Relaxed structures from a DFT study of bis(N,N'-diisopropylacetamidinato)iron adsorbed on hydroxylated α-Al2O3(0001), with 15.3 bridging OH per nm²

They can include metastable forms and reference structures, such as a clean host or a free molecule. Learned potentials proposed many of the starting structures, and made any amorphous part.

A slab (Al49C16FeH55N4O84, net moment 4 μB), relaxed in r2SCAN+rVV10 with the first 35 atoms held:
209
Lattice="12.5758 0 0 -6.2879 10.891 0 0 0 31" pbc="T T F"
Al 0.001 0 5
Al 8.085 1.556 5
Al 3.594 3.112 5
Al -0.897 4.668 5
Al 7.187 6.224 5
Al 2.696 7.78 5
Al -1.796 9.335 5
O 11.002 0.59 5.137
O 1.299 1.069 5.137
O 3.871 1.453 5.137
O 6.511 2.146 5.137
O 9.383 2.625 5.137
O -0.621 3.009 5.137
O 2.019 3.702 5.137
O 4.892 4.181 5.137
O 7.464 4.565 5.137
O -2.472 5.258 5.137
O 0.401 5.737 5.137
O 2.972 6.121 5.137
O 5.612 6.814 5.137
O -4.091 7.293 5.137
O -1.519 7.677 5.137
O 1.121 8.369 5.137
O 3.994 8.848 5.137
O 6.565 9.233 5.137
O -3.37 9.925 5.137
O -0.498 10.404 5.137
O 2.074 10.789 5.137
Al 5.391 1.038 6.002
Al 0.899 2.594 6.002
Al 8.984 4.149 6.002
Al 4.492 5.705 6.002
Al 0.001 7.261 6.002
Al -4.49 8.817 6.002
Al 3.594 10.373 6.002
Al 2.696 0.519 6.28
Al 10.78 2.075 6.281
Al 6.289 3.631 6.28
Al 1.797 5.188 6.282
Al -2.694 6.742 6.281
Al 5.39 8.298 6.282
Al 0.899 9.854 6.28
O 4.275 0.066 7.279
O 6.789 0.559 7.277
O 9.599 0.933 7.279
O -0.216 1.622 7.282
O 2.297 2.116 7.279
O 5.107 2.489 7.278
O 7.869 3.177 7.281
O 10.383 3.67 7.279
O 0.615 4.045 7.28
O 3.376 4.732 7.282
O 5.89 5.226 7.278
O 8.699 5.6 7.278
O -1.114 6.288 7.28
O 1.398 6.782 7.279
O 4.207 7.155 7.281
O 6.969 7.845 7.28
O -3.093 8.338 7.277
O -0.283 8.712 7.277
O 2.479 9.4 7.28
O 4.992 9.894 7.279
O -4.775 10.268 7.279
Al 3.595 3.11 8.149
Al -1.794 9.333 8.147
Al 0.001 -0.001 8.152
Al 8.087 1.554 8.151
Al -0.896 4.667 8.152
Al 7.186 6.221 8.15
Al 2.695 7.778 8.154
Al 5.39 1.038 8.608
Al 0.896 2.595 8.613
Al 8.981 4.149 8.611
Al 4.485 5.707 8.613
Al -0.001 7.261 8.613
Al -4.495 8.816 8.61
Al 3.591 10.372 8.612
O 8.361 0.12 9.463
O 11.186 0.478 9.471
O 1.111 0.964 9.466
O 3.872 1.677 9.459
O 6.696 2.034 9.466
O 9.197 2.519 9.466
O -0.62 3.232 9.47
O 2.197 3.588 9.479
O 4.707 4.075 9.465
O 7.463 4.787 9.464
O -2.289 5.145 9.466
O 0.214 5.632 9.47
O 2.964 6.343 9.467
O 5.797 6.699 9.467
O 8.296 7.185 9.463
O -1.523 7.899 9.458
O 1.305 8.258 9.468
O 3.806 8.743 9.466
O 6.564 9.456 9.465
O -3.187 9.815 9.463
O -0.686 10.3 9.462
Al 2.696 0.516 10.375
Al 10.78 2.073 10.39
Al 6.292 3.628 10.382
Al 1.792 5.186 10.409
Al -2.696 6.74 10.384
Al 5.39 8.296 10.386
Al 0.9 9.851 10.386
Al 12.554 0.019 10.725
Al 8.064 1.573 10.722
Al 3.574 3.133 10.717
Al -0.921 4.687 10.721
Al 7.164 6.244 10.723
Al 2.673 7.797 10.728
Al -1.819 9.351 10.715
O 6.935 0.444 11.602
H 4.836 0.589 11.634
O 9.604 1.098 11.57
O -0.421 1.542 11.635
O 2.462 1.988 11.607
O 5.116 2.652 11.566
O 7.662 3.095 11.63
O -2.053 3.554 11.601
O 0.608 4.232 11.61
O 3.179 4.656 11.618
O 6.045 5.107 11.618
H 3.92 5.287 11.617
O 8.704 5.766 11.571
O -1.325 6.212 11.624
O 1.547 6.673 11.619
O 4.222 7.315 11.552
O 6.764 7.764 11.631
O -2.955 8.223 11.59
O -0.278 8.88 11.559
O 2.272 9.32 11.632
O 5.139 9.778 11.61
O -4.767 10.436 11.57
O -2.214 10.874 11.628
H 0.324 2.166 11.659
H 8.418 3.707 11.651
H -0.572 6.827 11.65
H 7.518 8.378 11.65
H 3.026 9.934 11.654
H 7.312 0.158 12.437
H 2.909 1.663 12.393
H -1.677 3.286 12.442
H 6.467 4.811 12.429
H -2.586 7.956 12.435
H 5.515 9.488 12.444
H 9.771 1.352 12.477
H 5.316 2.905 12.467
H 0.691 4.608 12.492
H 8.87 6.034 12.475
H 1.876 6.437 12.492
H 4.399 7.541 12.464
H -0.125 9.143 12.466
H -4.613 10.715 12.472
H 4.305 5.565 13.81
H 1.823 2.799 13.88
H 3.43 3.529 13.864
H -1.741 5.107 13.869
H -1.269 8.025 14.003
H -2.258 9.509 13.991
H 5.963 0.145 14.248
H -0.187 3.169 14.182
H 3.724 8.008 14.222
H 0.838 9.678 14.203
C 2.531 3.389 14.46
H 5.443 7.616 14.519
C -1.792 8.756 14.631
H 10.05 3.785 14.768
C -1.728 4.533 14.798
C 1.942 4.717 14.819
C 4.081 5.95 14.816
C 4.416 7.438 14.849
C 0.198 10.289 14.852
C -0.365 3.88 15.006
N 0.634 4.933 14.975
N 2.658 5.815 15.072
H -2.567 8.216 15.181
H 2.785 2.841 15.372
H -1.931 5.219 15.627
H 6.009 5.37 15.623
C -0.788 9.383 15.592
H 0.858 10.803 15.554
H 4.767 4.126 15.804
C 4.948 5.201 15.829
Fe 1.056 6.693 15.916
H 4.306 7.823 15.868
H -1.109 2.337 16.344
C -0.331 3.104 16.322
N -0.074 8.32 16.262
H -1.341 9.995 16.317
H 0.633 2.616 16.474
H 4.733 5.559 16.838
H -0.5 3.793 17.154
C 0.274 8.336 17.547
N 1.109 7.345 17.848
H 0.044 10.367 18.184
H 2.564 5.24 18.516
C -0.23 9.364 18.519
H -1.319 9.329 18.577
H 3.54 6.698 18.724
H 0.099 5.266 19.241
C 2.72 6.118 19.15
C 1.446 6.948 19.199
H 0.175 9.211 19.516
C 0.305 6.157 19.839
H 1.647 7.835 19.82
H -0.61 6.751 19.883
H 3.009 5.78 20.147
H 0.56 5.843 20.854

A slab (Al49C16FeH55N4O84, net moment 4 μB), relaxed in r2SCAN+rVV10 with the first 35 atoms held:
209
Lattice="12.5758 0 0 -6.2879 10.891 0 0 0 31" pbc="T T F"
Al 0.001 0 5
Al 8.085 1.556 5
Al 3.594 3.112 5
Al -0.897 4.668 5
Al 7.187 6.224 5
Al 2.696 7.78 5
Al -1.796 9.335 5
O 11.002 0.59 5.137
O 1.299 1.069 5.137
O 3.871 1.453 5.137
O 6.511 2.146 5.137
O 9.383 2.625 5.137
O -0.621 3.009 5.137
O 2.019 3.702 5.137
O 4.892 4.181 5.137
O 7.464 4.565 5.137
O -2.472 5.258 5.137
O 0.401 5.737 5.137
O 2.972 6.121 5.137
O 5.612 6.814 5.137
O -4.091 7.293 5.137
O -1.519 7.677 5.137
O 1.121 8.369 5.137
O 3.994 8.848 5.137
O 6.565 9.233 5.137
O -3.37 9.925 5.137
O -0.498 10.404 5.137
O 2.074 10.789 5.137
Al 5.391 1.038 6.002
Al 0.899 2.594 6.002
Al 8.984 4.149 6.002
Al 4.492 5.705 6.002
Al 0.001 7.261 6.002
Al -4.49 8.817 6.002
Al 3.594 10.373 6.002
Al 2.696 0.519 6.281
Al 10.78 2.075 6.28
Al 6.289 3.631 6.281
Al 1.797 5.187 6.281
Al -2.694 6.742 6.282
Al 5.39 8.298 6.281
Al 0.898 9.854 6.281
O 4.274 0.064 7.283
O 6.788 0.559 7.278
O 9.597 0.933 7.278
O -0.216 1.621 7.278
O 2.298 2.115 7.277
O 5.106 2.488 7.279
O 7.868 3.178 7.28
O 10.381 3.671 7.277
O 0.615 4.045 7.278
O 3.377 4.734 7.28
O 5.89 5.227 7.278
O 8.699 5.601 7.28
O -1.115 6.289 7.28
O 1.399 6.782 7.278
O 4.208 7.157 7.279
O 6.971 7.845 7.282
O -3.093 8.339 7.281
O -0.284 8.712 7.28
O 2.479 9.401 7.28
O 4.993 9.894 7.277
O -4.773 10.268 7.279
Al 0.002 -0.001 8.145
Al 8.085 1.556 8.151
Al 3.595 3.111 8.151
Al -0.898 4.667 8.15
Al 7.187 6.222 8.153
Al 2.696 7.778 8.15
Al -1.795 9.332 8.155
Al 5.387 1.037 8.612
Al 0.896 2.596 8.609
Al 8.98 4.151 8.612
Al 4.49 5.706 8.611
Al -0.004 7.262 8.613
Al -4.492 8.815 8.613
Al 3.589 10.374 8.61
O 8.359 0.121 9.463
O 11.184 0.479 9.464
O 1.113 0.967 9.462
O 3.869 1.674 9.468
O 6.693 2.034 9.468
O 9.194 2.521 9.463
O -0.624 3.231 9.458
O 2.207 3.588 9.466
O 4.705 4.074 9.464
O 7.461 4.789 9.463
O -2.289 5.144 9.47
O 0.215 5.631 9.463
O 2.973 6.345 9.465
O 5.796 6.703 9.467
O 8.299 7.186 9.473
O -1.523 7.897 9.465
O 1.307 8.257 9.466
O 3.807 8.745 9.466
O 6.564 9.457 9.463
O -3.19 9.809 9.479
O -0.688 10.299 9.468
Al 2.696 0.517 10.386
Al 10.776 2.074 10.384
Al 6.288 3.631 10.387
Al 1.8 5.186 10.382
Al -2.694 6.734 10.401
Al 5.389 8.297 10.383
Al 0.899 9.854 10.385
Al 12.55 0.022 10.709
Al 8.061 1.578 10.722
Al 3.573 3.133 10.723
Al -0.916 4.684 10.72
Al 7.169 6.24 10.725
Al 2.671 7.801 10.722
Al -1.817 9.347 10.731
O 0.634 4.203 11.545
O 6.934 0.446 11.61
O 9.601 1.103 11.568
O -0.42 1.541 11.623
O 2.456 1.997 11.623
H 0.326 2.166 11.628
O 5.114 2.657 11.572
O 7.662 3.102 11.626
O -2.041 3.553 11.604
H 8.409 3.724 11.646
O 3.173 4.655 11.629
O 6.026 5.117 11.594
H 3.929 5.266 11.649
O 8.701 5.771 11.586
O -1.312 6.201 11.629
O 1.548 6.666 11.611
H -0.557 6.814 11.643
O 4.213 7.33 11.575
O 6.766 7.772 11.623
O -2.928 8.211 11.627
H 7.527 8.379 11.628
O -0.267 8.877 11.554
O 2.272 9.323 11.63
O 5.139 9.784 11.607
O -4.778 10.449 11.574
O -2.219 10.87 11.64
H 4.829 0.587 11.658
H 3.022 9.941 11.652
H 7.325 0.156 12.438
H 2.89 1.706 12.43
H -1.653 3.268 12.434
H 6.38 4.847 12.445
H 1.944 6.37 12.435
H -2.525 7.878 12.436
H 5.539 9.503 12.433
H 9.749 1.389 12.469
H 5.293 2.916 12.476
H 0.819 4.41 12.46
H 8.845 5.991 12.512
H 4.355 7.621 12.476
H -0.071 9.079 12.468
H -4.671 10.809 12.454
H 7.39 8.728 13.826
H -3.648 9.609 13.83
H 6.591 6.722 13.937
H 0.308 2.544 14.04
H -0.497 4.133 14.042
H 7.352 4.302 14.012
H 0.094 7.523 13.963
H -1.613 9.361 14.044
H 9.791 2.786 14.195
H 10.758 1.284 14.28
C -4.3 8.96 14.416
H 0.783 9.015 14.644
C -0.073 3.346 14.676
H 5.715 4.534 14.686
C 6.775 4.77 14.816
C -3.573 7.706 14.793
C 0.045 8.223 14.801
C 10.321 2.099 14.865
C 6.996 6.279 14.859
N 8.431 6.505 14.914
C -1.364 8.787 14.951
N -2.275 7.666 15.091
H 0.754 3.789 15.235
H -4.602 9.496 15.32
H 9.581 1.687 15.553
C -1.169 2.858 15.623
H 0.318 7.677 15.709
H 7.114 4.319 15.753
Fe -2.505 5.834 15.908
H 5.198 6.638 16.025
H -0.736 10.568 16.026
C 6.265 6.875 16.062
H 6.368 7.96 16.104
C -1.439 9.739 16.144
N -1.755 4.001 16.287
H -2.441 10.155 16.259
H -0.719 2.173 16.353
H 6.678 6.459 16.985
H -1.187 9.2 17.061
C -1.559 4.314 17.566
N -2.015 5.529 17.857
H 0.167 3.294 18.315
H -1.333 2.393 18.495
C -0.896 3.391 18.548
H -2.949 7.924 18.47
H -0.421 7.509 18.753
H 8.486 6.706 19.047
C -2.012 6.118 19.179
C -3.118 7.164 19.238
H 0.141 5.997 19.469
C -0.654 6.744 19.497
H -0.985 3.759 19.567
H -2.231 5.354 19.939
H -3.145 7.655 20.212
H -0.655 7.211 20.486

A slab (Al49C16FeH55N4O84, net moment 4 μB), relaxed in r2SCAN+rVV10 with the first 35 atoms held:
209
Lattice="12.5758 0 0 -6.2879 10.891 0 0 0 31" pbc="T T F"
Al 0.001 0 5
Al 8.085 1.556 5
Al 3.594 3.112 5
Al -0.897 4.668 5
Al 7.187 6.224 5
Al 2.696 7.78 5
Al -1.796 9.335 5
O 11.002 0.59 5.137
O 1.299 1.069 5.137
O 3.871 1.453 5.137
O 6.511 2.146 5.137
O 9.383 2.625 5.137
O -0.621 3.009 5.137
O 2.019 3.702 5.137
O 4.892 4.181 5.137
O 7.464 4.565 5.137
O -2.472 5.258 5.137
O 0.401 5.737 5.137
O 2.972 6.121 5.137
O 5.612 6.814 5.137
O -4.091 7.293 5.137
O -1.519 7.677 5.137
O 1.121 8.369 5.137
O 3.994 8.848 5.137
O 6.565 9.233 5.137
O -3.37 9.925 5.137
O -0.498 10.404 5.137
O 2.074 10.789 5.137
Al 5.391 1.038 6.002
Al 0.899 2.594 6.002
Al 8.984 4.149 6.002
Al 4.492 5.705 6.002
Al 0.001 7.261 6.002
Al -4.49 8.817 6.002
Al 3.594 10.373 6.002
Al 2.696 0.519 6.281
Al 10.78 2.074 6.281
Al 6.289 3.631 6.281
Al 1.797 5.187 6.28
Al -2.694 6.743 6.281
Al 5.39 8.299 6.281
Al 0.899 9.854 6.281
O 4.276 0.066 7.282
O 6.788 0.56 7.28
O 9.597 0.932 7.279
O -0.216 1.621 7.281
O 2.297 2.115 7.278
O 5.107 2.489 7.279
O 7.868 3.176 7.283
O 10.381 3.67 7.279
O 0.615 4.045 7.279
O 3.377 4.733 7.279
O 5.891 5.227 7.277
O 8.7 5.6 7.278
O -1.114 6.289 7.281
O 1.398 6.783 7.277
O 4.208 7.156 7.278
O 6.971 7.845 7.28
O -3.092 8.339 7.279
O -0.283 8.713 7.28
O 2.478 9.401 7.279
O 4.992 9.895 7.278
O -4.774 10.268 7.279
Al 3.594 3.111 8.148
Al 7.188 6.222 8.148
Al 2.695 7.779 8.149
Al 0.001 -0.001 8.152
Al 8.086 1.553 8.154
Al -0.897 4.666 8.151
Al -1.794 9.334 8.152
Al 5.387 1.037 8.612
Al 0.893 2.594 8.612
Al 8.982 4.147 8.611
Al 4.488 5.708 8.609
Al -0.002 7.262 8.612
Al -4.493 8.819 8.611
Al 3.591 10.374 8.613
O 8.359 0.119 9.466
O 11.185 0.479 9.47
O 1.112 0.965 9.466
O 3.869 1.677 9.465
O 6.69 2.03 9.476
O 9.195 2.515 9.467
O -0.624 3.232 9.464
O 2.202 3.59 9.466
O 4.705 4.079 9.463
O 7.463 4.79 9.463
O -2.289 5.149 9.466
O 0.213 5.632 9.468
O 2.967 6.341 9.459
O 5.799 6.701 9.463
O 8.301 7.19 9.466
O -1.521 7.901 9.465
O 1.304 8.256 9.468
O 3.806 8.741 9.459
O 6.564 9.456 9.461
O -3.185 9.814 9.472
O -0.683 10.301 9.471
Al 2.695 0.518 10.389
Al 10.778 2.072 10.399
Al 6.288 3.631 10.381
Al 1.796 5.184 10.388
Al -2.692 6.742 10.386
Al 5.389 8.297 10.381
Al 0.902 9.851 10.392
Al 12.552 0.02 10.723
Al 8.064 1.57 10.729
Al 3.568 3.132 10.715
Al -0.92 4.687 10.721
Al 7.166 6.247 10.716
Al 2.675 7.795 10.717
Al -1.816 9.358 10.725
O 4.218 7.312 11.549
O 6.955 0.436 11.634
O 9.603 1.105 11.58
O -0.423 1.539 11.634
O 2.446 2.001 11.609
O 5.107 2.669 11.576
O 7.672 3.111 11.611
O -2.057 3.562 11.589
H 8.433 3.718 11.603
O 0.619 4.209 11.568
O 3.171 4.653 11.627
O 6.044 5.116 11.615
H 3.917 5.276 11.643
O 8.704 5.771 11.573
O -1.32 6.208 11.633
O 1.549 6.666 11.611
O 6.767 7.767 11.624
O -2.937 8.223 11.619
H 7.515 8.389 11.64
O -0.276 8.878 11.567
O 2.279 9.313 11.625
O 5.137 9.775 11.6
O -4.767 10.435 11.563
O -2.215 10.88 11.636
H 4.826 0.603 11.652
H 0.328 2.157 11.657
H -0.565 6.821 11.653
H 3.032 9.928 11.657
H 7.388 0.133 12.441
H 2.839 1.715 12.437
H -1.711 3.296 12.444
H 6.467 4.833 12.429
H 1.94 6.382 12.44
H -2.517 7.93 12.432
H 5.513 9.487 12.435
H 9.75 1.303 12.508
H 5.212 3.02 12.46
H 0.783 4.457 12.478
H 8.866 6.058 12.472
H 4.387 7.55 12.46
H -0.111 9.133 12.475
H -4.613 10.683 12.474
H 6.86 2.95 13.842
H 8.951 3.567 13.847
H 5.86 1.494 13.917
H 1.342 8.552 13.889
H 5.725 7.451 14.05
H 4.348 8.593 14.1
H 6.216 10.502 14.149
H -1.279 2.636 14.183
H -5.121 9.218 14.2
H -0.353 10.373 14.237
C 6.567 2.11 14.471
H -1.414 4.38 14.541
H -0.1 7.956 14.749
C 5.049 8.006 14.706
C 7.786 1.327 14.849
C 9.319 3.265 14.838
C -1.735 3.38 14.845
C 0.76 8.628 14.812
C 6.783 9.833 14.807
N 7.799 0.01 15.048
N 8.984 1.873 15.076
C 0.323 10.069 15.054
H 4.454 7.305 15.294
H 6.075 2.484 15.373
H -5.193 10.464 15.468
H 1.396 8.297 15.639
C 5.813 8.965 15.612
H 9.039 5.236 15.704
H -1.352 3.179 15.85
Fe 9.619 0.178 15.95
H 7.634 4.18 15.885
C 8.724 4.205 15.888
H 6.395 8.371 16.33
N 4.847 9.792 16.298
H -1.321 9.541 16.375
C -0.445 10.194 16.369
H 5.507 0.329 16.535
H 9.069 3.914 16.883
H 0.206 9.911 17.199
C 4.997 10.254 17.539
N 10.36 0.265 17.846
H -5.511 10.056 18.049
H 8.454 1.966 18.518
H 10.869 2.833 18.507
C 6.089 9.788 18.459
H 6.067 8.701 18.556
C 10.206 0.884 19.146
H -0.41 1.828 19.158
H 8.099 0.401 19.254
C 8.745 1.278 19.317
C 11.117 2.104 19.282
H 6.001 10.23 19.448
H 10.458 0.169 19.943
H 8.579 1.77 20.277
H 10.997 2.581 20.258

A slab (Al49C16FeH55N4O84, net moment 4 μB), relaxed in r2SCAN+rVV10 with the first 35 atoms held:
209
Lattice="12.5758 0 0 -6.2879 10.891 0 0 0 31" pbc="T T F"
Al 0.001 0 5
Al 8.085 1.556 5
Al 3.594 3.112 5
Al -0.897 4.668 5
Al 7.187 6.224 5
Al 2.696 7.78 5
Al -1.796 9.335 5
O 11.002 0.59 5.137
O 1.299 1.069 5.137
O 3.871 1.453 5.137
O 6.511 2.146 5.137
O 9.383 2.625 5.137
O -0.621 3.009 5.137
O 2.019 3.702 5.137
O 4.892 4.181 5.137
O 7.464 4.565 5.137
O -2.472 5.258 5.137
O 0.401 5.737 5.137
O 2.972 6.121 5.137
O 5.612 6.814 5.137
O -4.091 7.293 5.137
O -1.519 7.677 5.137
O 1.121 8.369 5.137
O 3.994 8.848 5.137
O 6.565 9.233 5.137
O -3.37 9.925 5.137
O -0.498 10.404 5.137
O 2.074 10.789 5.137
Al 5.391 1.038 6.002
Al 0.899 2.594 6.002
Al 8.984 4.149 6.002
Al 4.492 5.705 6.002
Al 0.001 7.261 6.002
Al -4.49 8.817 6.002
Al 3.594 10.373 6.002
Al 2.696 0.52 6.281
Al 10.78 2.075 6.28
Al 6.288 3.631 6.282
Al 1.797 5.187 6.28
Al -2.694 6.743 6.281
Al 5.391 8.298 6.281
Al 0.899 9.854 6.28
O 4.275 0.066 7.281
O 6.789 0.56 7.279
O 9.599 0.933 7.277
O -0.216 1.621 7.279
O 2.298 2.115 7.277
O 5.106 2.489 7.281
O 7.867 3.177 7.282
O 10.38 3.671 7.278
O 0.614 4.045 7.277
O 3.378 4.733 7.28
O 5.891 5.226 7.279
O 8.698 5.6 7.28
O -1.115 6.289 7.279
O 1.399 6.782 7.277
O 4.209 7.156 7.279
O 6.971 7.844 7.281
O -3.092 8.338 7.278
O -0.284 8.712 7.279
O 2.48 9.4 7.279
O 4.993 9.894 7.278
O -4.774 10.267 7.279
Al -0.898 4.666 8.149
Al 2.697 7.777 8.149
Al 0.003 -0.001 8.15
Al 8.087 1.554 8.151
Al 3.593 3.112 8.153
Al 7.187 6.222 8.152
Al -1.796 9.334 8.15
Al 5.385 1.04 8.613
Al 0.895 2.594 8.61
Al 8.978 4.15 8.613
Al 4.49 5.704 8.613
Al -0.002 7.261 8.609
Al -4.493 8.818 8.613
Al 3.594 10.372 8.609
O 8.364 0.121 9.457
O 11.186 0.477 9.467
O 1.111 0.964 9.463
O 3.866 1.676 9.469
O 6.689 2.033 9.479
O 9.195 2.519 9.466
O -0.625 3.232 9.459
O 2.201 3.591 9.464
O 4.704 4.075 9.47
O 7.462 4.787 9.47
O -2.291 5.147 9.468
O 0.21 5.632 9.461
O 2.971 6.344 9.461
O 5.797 6.701 9.47
O 8.299 7.189 9.47
O -1.52 7.9 9.465
O 1.308 8.258 9.461
O 3.809 8.743 9.467
O 6.562 9.454 9.463
O -3.185 9.811 9.47
O -0.683 10.299 9.463
Al 2.693 0.518 10.395
Al 10.782 2.072 10.386
Al 6.284 3.627 10.401
Al 1.794 5.185 10.384
Al -2.694 6.742 10.386
Al 5.392 8.296 10.39
Al 0.904 9.852 10.372
Al 12.554 0.019 10.72
Al 8.067 1.577 10.722
Al 3.562 3.129 10.725
Al -0.923 4.684 10.718
Al 7.165 6.242 10.723
Al 2.676 7.797 10.719
Al -1.813 9.357 10.72
O 6.955 0.431 11.604
H 4.808 0.623 11.644
O 9.608 1.097 11.568
O -0.42 1.54 11.629
O 2.432 2.002 11.608
H 0.336 2.152 11.647
O 5.098 2.663 11.591
O 7.661 3.092 11.639
O -2.051 3.552 11.599
O 0.618 4.214 11.559
O 3.165 4.657 11.625
O 6.04 5.111 11.611
H 3.914 5.278 11.634
O 8.707 5.773 11.577
O -1.317 6.209 11.631
O 1.541 6.672 11.594
H -0.557 6.817 11.631
O 4.215 7.319 11.569
O 6.765 7.763 11.634
O -2.93 8.225 11.624
O -0.269 8.875 11.561
O 2.276 9.318 11.627
O 5.143 9.778 11.612
H 3.034 9.928 11.647
O -4.767 10.43 11.558
O -2.216 10.879 11.621
H 8.414 3.707 11.662
H 7.513 8.384 11.656
H 7.389 0.108 12.398
H -1.665 3.279 12.435
H 6.418 4.836 12.45
H 1.903 6.394 12.438
H -2.504 7.917 12.429
H 5.538 9.502 12.443
H 9.782 1.357 12.472
H 2.746 1.776 12.489
H 5.168 2.989 12.49
H 0.774 4.474 12.467
H 8.853 6.065 12.476
H 4.38 7.571 12.477
H -0.063 9.106 12.465
H -4.614 10.699 12.464
H 6.166 1.27 13.802
H -3.148 10.107 13.838
H 4.555 5.113 13.94
H -1.068 10.674 13.875
H -0.324 3.297 14.117
H 1.609 5.154 14.143
H 0.246 6.307 14.054
H 0.778 0.137 14.177
H -1.539 4.603 14.176
H 6.206 3.265 14.323
C 5.516 0.668 14.435
H -5.363 9.289 14.536
C 0.891 5.742 14.73
C -0.891 3.962 14.78
C -5.046 10.29 14.839
C -3.524 10.407 14.829
C 4.306 1.444 14.852
C 5.1 5.019 14.882
H 5.969 5.681 14.855
N 3.103 0.907 15.073
N 4.313 2.756 15.09
C 5.511 3.571 15.123
H 6.08 0.36 15.32
H 1.476 6.437 15.336
H -1.51 3.33 15.421
C 0.087 4.794 15.613
H 4.439 5.349 15.689
H -3.232 8.431 15.681
H -5.425 10.489 15.845
C -2.93 9.464 15.877
H -1.84 9.502 15.887
Fe 2.487 2.6 15.971
N 1.015 3.932 16.309
H -0.493 5.396 16.326
C 6.246 3.43 16.456
H 7.133 4.068 16.486
H 6.56 2.399 16.629
H -3.289 9.742 16.871
H 5.579 3.722 17.272
C 0.819 3.455 17.537
N 1.701 2.511 17.848
H -1.251 3.737 17.997
C -0.275 3.946 18.441
H 3.558 0.765 18.544
H -5.162 10.838 18.466
H -0.206 5.027 18.572
H -0.165 0.971 19.098
C 1.813 1.875 19.144
C 0.875 0.672 19.244
C 3.262 1.449 19.344
H 3.926 2.314 19.308
H -0.237 3.472 19.419
H 1.557 2.586 19.943
H 0.961 0.182 20.216
H 3.395 0.942 20.302

The free adsorbate (C16FeH34N4, net moment 4 μB), relaxed in r2SCAN+rVV10:
55
C16FeH34N4
Fe -0.027 0.106 -0.146
C 3.841 -1.366 -0.504
C 2.949 -0.551 -1.441
C 3.283 0.932 -1.348
N 1.55 -0.724 -1.106
C 0.791 -1.734 -1.521
C 1.281 -2.898 -2.334
N -0.479 -1.595 -1.141
C -1.465 -2.648 -1.248
C -2.839 -2.014 -1.417
C -1.433 -3.544 -0.009
H 3.672 -1.048 0.528
H 4.898 -1.226 -0.743
H 3.611 -2.431 -0.567
H 3.138 -0.875 -2.475
H 4.333 1.114 -1.583
H 2.663 1.51 -2.035
H 3.086 1.29 -0.334
H 0.678 -3.008 -3.238
H 2.322 -2.782 -2.621
H 1.182 -3.825 -1.766
H -1.263 -3.27 -2.131
H -3.62 -2.774 -1.48
H -3.052 -1.368 -0.561
H -2.873 -1.398 -2.317
H -1.642 -2.943 0.88
H -2.178 -4.34 -0.074
H -0.45 -4.002 0.122
C 1.639 -0.151 3.101
C 0.353 0.663 3.081
C -0.776 -0.086 3.789
N 0.012 0.937 1.702
C -0.829 1.892 1.31
C -1.352 2.99 2.191
N -1.169 1.764 0.029
C -1.87 2.786 -0.719
C -0.88 3.779 -1.331
C -2.698 2.112 -1.805
H 1.939 -0.39 4.123
H 1.493 -1.086 2.554
H 2.449 0.398 2.617
H 0.541 1.602 3.622
H -1.697 0.501 3.79
H -0.976 -1.024 3.264
H -0.513 -0.316 4.824
H -1.127 3.966 1.759
H -2.439 2.918 2.275
H -0.926 2.946 3.19
H -2.553 3.338 -0.058
H -1.396 4.552 -1.905
H -0.197 3.248 -1.998
H -0.281 4.265 -0.558
H -2.043 1.53 -2.458
H -3.427 1.428 -1.367
H -3.227 2.849 -2.412
